Relaxed structures: Im-3m Nb(111) on Pnma PbBr2(001)

2 cells of Nb(111) on 1 of PbBr2(001), with [10-1] along [010]; the film is strained by +1.6% and −0.7% in the plane and −0.5% along its normal. The learned potential PET-MAD placed the film on the substrate, for up to three pairs of terminations. DFT then relaxed up to 6 Å on each side of the interface, with the rest of the substrate held and the rest of the film rigid, and the same atoms of each slab alone.

The interface (Br16Nb26Pb8), relaxed in r2SCAN+rVV10:
50
Lattice="4.7317 0 0 0 8.0107 0 0 0 43.2" pbc="T T F"
Br 3.554 7.851 6.644
Br 1.181 2.741 7.289
Pb 1.187 6.066 7.581
Pb 3.544 1.814 8.893
Br 3.555 4.969 9.064
Br 1.183 7.788 9.847
Br 1.183 3.863 11.536
Pb 3.549 5.88 12.218
Br 3.549 1.139 12.34
Br 1.183 6.871 13.839
Pb 1.183 2.13 13.961
Br 3.549 4.148 14.643
Br 3.549 0.142 16.323
Pb 1.183 6.136 17.006
Br 1.183 2.866 17.127
Br 3.549 5.145 18.626
Pb 3.549 1.875 18.748
Br 1.181 7.857 19.381
Br 1.174 4.35 21.276
Pb 3.539 6.214 21.398
Br 3.538 1.195 21.84
Br 1.171 6.931 23.91
Br 3.532 4.583 24.2
Pb 1.158 2.023 24.585
Nb 3.522 0.432 25.587
Nb 1.165 4.751 25.578
Nb 3.526 3.163 26.489
Nb 1.158 7.297 26.616
Nb 3.526 5.938 27.42
Nb 1.159 1.92 27.506
Nb 1.16 4.54 28.339
Nb 3.524 0.551 28.377
Nb 3.525 3.22 29.334
Nb 1.158 7.197 29.41
Nb 1.159 1.872 30.324
Nb 3.525 5.858 30.305
Nb 3.526 0.503 31.227
Nb 1.16 4.508 31.227
Nb 3.525 3.165 32.166
Nb 1.159 7.17 32.166
Nb 1.158 1.821 33.118
Nb 3.524 5.827 33.118
Nb 3.526 0.481 34.028
Nb 1.16 4.487 34.028
Nb 3.527 3.151 35.086
Nb 1.161 7.157 35.086
Nb 1.16 1.812 35.888
Nb 3.526 5.818 35.888
Nb 3.524 0.467 36.578
Nb 1.158 4.472 36.578

The strained slab of Im-3m Nb(111) alone (Nb26), relaxed in r2SCAN+rVV10:
26
Lattice="4.7317 0 0 0 8.0107 0 0 0 24" pbc="T T F"
Nb 3.512 0.542 6.68
Nb 1.147 4.549 6.68
Nb 3.512 3.201 7.377
Nb 1.147 7.207 7.377
Nb 1.147 1.867 8.156
Nb 3.512 5.873 8.156
Nb 3.512 0.535 9.224
Nb 1.146 4.54 9.224
Nb 3.512 3.204 10.122
Nb 1.147 7.209 10.122
Nb 1.146 1.863 11.065
Nb 3.512 5.868 11.065
Nb 3.513 0.524 11.998
Nb 1.147 4.529 11.998
Nb 3.511 3.186 12.938
Nb 1.146 7.191 12.938
Nb 1.144 1.843 13.89
Nb 3.51 5.848 13.89
Nb 3.512 0.502 14.8
Nb 1.147 4.508 14.8
Nb 3.514 3.172 15.858
Nb 1.148 7.178 15.858
Nb 1.146 1.834 16.66
Nb 3.512 5.839 16.66
Nb 3.511 0.488 17.35
Nb 1.145 4.493 17.35
